Relaxed surfaces of AgLaTi2O6 (R32)

Miller indices refer to the conventional cell with roughly a = 5.5 Å, c = 13.4 Å. A slab's termination, or an adsorbate's site, needn't be the most stable one. Unless it was free, the lattice is the bulk crystal's, which may come from another functional.

A (02-21) slab (10 Ag, 10 La, 60 O and 20 Ti atoms), relaxed in r2SCAN with the first 36 atoms held:
100
Lattice="9.4923 0 0 3.1694 10.5021 0 0 0 27.3337" pbc="T T F"
O 7.912 4.928 11.58
O 9.496 10.179 11.58
Ti 6.325 3.821 11.912
Ti 7.91 9.072 11.912
O 4.746 2.723 12.267
O 6.331 7.974 12.267
O 8.778 0.498 12.497
Ag 9.492 2.865 12.497
O 10.363 5.749 12.497
Ag 11.077 8.116 12.497
O 3.876 0.121 12.728
O 5.46 5.372 12.728
Ti 3.167 1.909 13.083
Ti 4.752 7.16 13.083
O 2.458 3.709 13.415
O 4.043 8.96 13.415
La 6.327 0.955 13.667
O 7.034 3.298 13.667
La 7.912 6.206 13.667
O 8.619 8.549 13.667
O 1.581 1.11 13.919
O 3.165 6.361 13.919
Ti 9.486 0.002 14.251
Ti 11.071 5.253 14.251
O 9.492 4.156 14.605
O 11.077 9.407 14.605
O 4.032 1.931 14.836
Ag 4.746 4.297 14.836
O 5.617 7.182 14.836
Ag 6.331 9.548 14.836
O 8.622 1.554 15.067
O 10.206 6.805 15.067
Ti 7.913 3.341 15.422
Ti 9.498 8.592 15.422
O 7.205 5.142 15.754
O 8.789 10.393 15.754
O 5.928 3.804 7.541
O 7.574 9.019 7.617
O 10.045 3.06 7.884
Ag 10.915 5.153 7.919
O 2.321 0.783 8.608
Ti 4.646 4.428 8.577
O 3.832 6.091 8.553
Ti 6.235 9.613 8.596
La 7.81 3.291 8.783
La 9.409 8.785 9.045
O 6.902 0.59 9.071
O 3.27 3.321 9.13
O 8.404 5.615 9.067
Ti 1.481 2.362 9.236
O 4.87 8.53 9.239
O 10.933 6.903 9.418
Ti 3.197 7.582 9.677
Ag 6.434 6.745 9.805
Ag 4.776 1.548 9.923
O 9.479 1.426 9.968
O 5.559 4.437 10.168
O 11.901 9.283 10.175
O 7.192 9.69 10.163
O 10.383 4.132 10.323
Ti 7.873 0.56 10.619
Ti 9.347 5.692 10.623
O 8.773 7.583 11.029
O 7.192 2.352 11.05
O 2.306 1.918 11.343
O 3.701 7.004 11.297
La 3.023 4.584 11.36
La 4.656 10.209 11.365
La 1.748 2.501 15.974
O 2.309 4.785 15.999
La 3.183 7.395 15.97
O 3.958 9.793 16.036
O 6.364 2.606 16.261
O 7.963 7.827 16.322
Ti 4.791 1.493 16.682
Ti 6.46 6.557 16.743
O 4.706 5.87 17.025
O 3.137 0.471 17.134
O 8.862 3.414 17.167
O 10.467 8.716 17.168
Ag 7.891 0.617 17.406
O 3.95 3.097 17.369
Ag 9.493 5.814 17.512
Ti 4.703 9.995 17.661
O 5.809 8.485 17.975
O 0.713 1.211 18.102
Ti 3.219 4.708 18.1
O 2.24 6.492 18.211
O 5.649 1.006 18.251
O 7.181 5.947 18.276
La 8.116 9.224 18.294
La 6.349 3.672 18.553
Ti 9.615 2.852 18.739
O 1.655 3.861 18.74
Ti 11.226 8.185 18.76
O 3.33 9.11 18.758
O 4.383 4.767 19.45
Ag 4.852 6.979 19.417
O 9.788 8.469 19.738
O 8.201 2.999 19.777

A (02-21) slab (5 Ag, 5 La, 30 O and 10 Ti atoms), relaxed in r2SCAN with the first 18 atoms held:
50
Lattice="5.485 0 0 -2.7425 9.0875 0 0 0 27.1029" pbc="T T F"
O -1.519 6.15 11.58
Ti 0 4.951 11.912
O 1.507 3.757 12.267
Ag 0 8.26 12.497
O 2.472 8.26 12.497
O 4.249 3.675 12.728
Ti 2.742 2.481 13.083
O 1.224 1.282 13.415
O 0.295 5.781 13.667
La 2.742 5.781 13.667
O 3.966 1.193 13.919
Ti 2.742 9.081 14.251
O -1.236 7.887 14.605
Ag 0 3.302 14.836
O 2.472 3.302 14.836
O 1.507 7.805 15.067
Ti 0 6.611 15.422
O -1.519 5.412 15.754
O 0.206 4.652 7.595
Ag 0.12 0.035 7.919
O -0.375 8.786 7.937
O 4.187 1.898 8.555
Ti 0.006 3.222 8.597
La -0.009 6.578 8.886
O 3.064 6.532 9.031
O 1.461 2.254 9.215
Ti 2.785 0.748 9.332
O 1.428 8.642 9.917
Ag 2.666 4.188 9.978
O -0.398 4.058 10.173
O -1.356 8.744 10.397
Ti 2.779 7.373 10.62
O 1.182 6.181 11.041
La -0.004 1.525 11.33
O 3.087 1.641 11.386
La 2.807 0.901 15.882
O 0.341 0.903 16.058
O 1.171 5.389 16.313
Ti 2.726 4.193 16.732
O 4.056 2.849 17.193
O -0.414 7.509 17.174
Ag 2.58 7.396 17.492
O 1.235 3.049 17.645
Ti 0.056 1.614 17.689
O 4.026 0.34 18.108
O 3.039 5.173 18.244
La -0.099 5.152 18.319
Ti -0.136 8.432 18.737
O 1.172 0.512 18.754
O 0.109 6.991 19.728

A (01-15) slab (10 Ag, 10 La, 60 O and 20 Ti atoms), relaxed in r2SCAN with the first 32 atoms held:
100
Lattice="9.4983 0 0 -3.1674 10.5027 0 0 0 27.3257" pbc="T T F"
Ti 3.161 3.818 11.906
Ti 1.577 9.069 11.906
O 4.916 3.069 12.368
O 3.332 8.32 12.368
O 0.71 0.497 12.494
Ag -0.004 2.863 12.494
O -0.874 5.748 12.494
Ag -1.588 8.115 12.494
O 5.281 0.315 12.62
O 3.697 5.566 12.62
Ti 6.33 1.909 13.082
Ti 4.746 7.16 13.082
O 7.353 3.508 13.548
O 5.769 8.76 13.548
La 3.161 0.953 13.663
O 2.455 3.296 13.663
La 1.578 6.205 13.663
O 0.871 8.548 13.663
O 7.754 0.765 13.778
O 6.171 6.016 13.778
Ti 7.908 5.249 14.244
Ti 6.324 10.501 14.244
O 0.165 4.501 14.706
O -1.419 9.752 14.706
O 5.457 1.928 14.831
Ag 4.743 4.295 14.831
O 3.873 7.18 14.831
Ag 3.159 9.546 14.831
O 0.53 1.746 14.957
O -1.054 6.998 14.957
Ti 1.579 3.341 15.419
Ti -0.005 8.592 15.419
O 3.508 3.801 7.606
O 1.996 9.039 7.554
O -2.127 8.312 7.908
Ag -3.096 10.396 7.92
O 7.403 0.751 8.556
Ti 4.87 4.318 8.6
Ti 3.296 9.63 8.586
O 5.765 5.925 8.737
La 0.112 8.553 8.824
O 2.586 0.342 9.015
O 0.934 5.772 9.021
La 1.717 3.523 9.072
O 4.604 8.454 9.118
O 6.121 3.095 9.17
Ti 6.45 7.624 9.263
O 0.183 1.699 9.627
Ag 4.595 1.426 9.704
Ti 7.872 2.316 9.689
O -1.468 6.846 10.048
Ag 3.168 6.774 9.999
O -1.026 4.079 10.119
O 3.88 4.431 10.151
O 2.339 9.695 10.152
O -2.595 9.414 10.286
Ti 1.689 0.414 10.606
Ti 0.03 5.766 10.59
O 2.567 2.181 11.096
O 1.015 7.409 11.14
O 7.316 1.748 11.289
O 5.583 7.142 11.343
O 1.429 4.617 11.429
La 6.423 4.946 11.373
La 4.91 9.866 11.426
O -0.132 9.906 11.488
O 0.953 10.246 15.828
La 7.852 2.149 15.893
O 2.575 4.949 15.899
O 7.172 4.563 16.033
La 6.158 7.739 15.963
O 5.632 10.026 15.99
O 1.411 7.527 16.155
O 2.943 2.289 16.259
Ti 3.125 6.707 16.706
Ti 4.672 1.308 16.755
O 6.449 0.679 17.045
O 0.574 3.471 17.169
O 4.908 5.866 17.19
O -0.906 8.682 17.187
O 3.782 8.414 17.291
Ag 1.568 0.52 17.4
Ag 0.063 5.838 17.469
Ti 6.382 4.733 17.629
O 5.207 3.222 17.7
O 7.386 6.359 18.134
Ti 4.668 9.949 18.065
O 8.916 1.163 18.213
O 3.996 0.746 18.325
La 2.918 3.897 18.255
O 2.334 6.203 18.288
La 1.527 8.966 18.507
O 6.181 8.923 18.589
Ti -0.182 2.874 18.742
Ti -1.689 8.055 18.723
O 7.633 3.694 18.77
Ag 6.321 1.774 19.406
O 3.525 10.011 19.424
O 1.255 3.165 19.718
O -0.299 8.292 19.78
